Relaxed surfaces of LiInHg2S4 (I-42m)

Miller indices refer to the conventional cell with roughly a = 5.8 Å, c = 11.3 Å. A slab's termination, or an adsorbate's site, needn't be the most stable one. Unless it was free, the lattice is the bulk crystal's, which may come from another functional.

A (001) slab (6 Hg, 3 In, 3 Li and 12 S atoms), relaxed in r2SCAN+rVV10:
24
Lattice="5.7964 0 0 0 5.7964 0 0 0 31.4575" pbc="T T F"
Hg 0 2.898 8.347
S 4.126 1.297 8.564
S 1.671 4.5 8.564
Li 0 0 9.924
In 2.898 2.898 10.032
S 1.388 1.439 11.351
S 4.408 4.357 11.351
Hg 2.898 0 12.814
Hg 0 2.898 12.929
S 4.307 1.455 14.393
S 1.489 4.341 14.393
In 0 0 15.729
Li 2.898 2.898 15.729
S 1.489 1.455 17.064
S 4.307 4.341 17.064
Hg 0 2.898 18.529
Hg 2.898 0 18.644
S 4.408 1.439 20.107
S 1.388 4.357 20.107
In 2.898 2.898 21.426
Li 0 0 21.533
S 1.671 1.297 22.893
S 4.126 4.5 22.893
Hg 0 2.898 23.11

A (001) slab (6 Hg, 3 In, 3 Li and 12 S atoms), relaxed in r2SCAN+rVV10 with the first 12 atoms held:
24
Lattice="5.7964 0 0 0 5.7964 0 0 0 30.1243" pbc="T T F"
S 4.37 1.426 11.543
S 1.426 4.37 11.543
Li 0 0 12.876
In 2.898 2.898 12.876
S 1.426 1.426 14.209
S 4.37 4.37 14.209
Hg 2.898 0 15.729
Hg 0 2.898 15.729
S 4.325 1.472 17.248
S 1.472 4.325 17.248
In 0 0 18.582
Li 2.898 2.898 18.582
In 0 0 6.699
S 1.442 1.442 8.482
S 4.355 4.355 8.482
Li 2.898 2.898 9.527
Hg 2.898 0 9.94
Hg 0 2.898 9.94
S 1.435 1.435 19.943
S 4.362 4.362 19.943
Hg 2.898 0 21.498
Hg 0 2.898 21.498
S 3.636 2.16 22.873
S 2.16 3.636 22.873
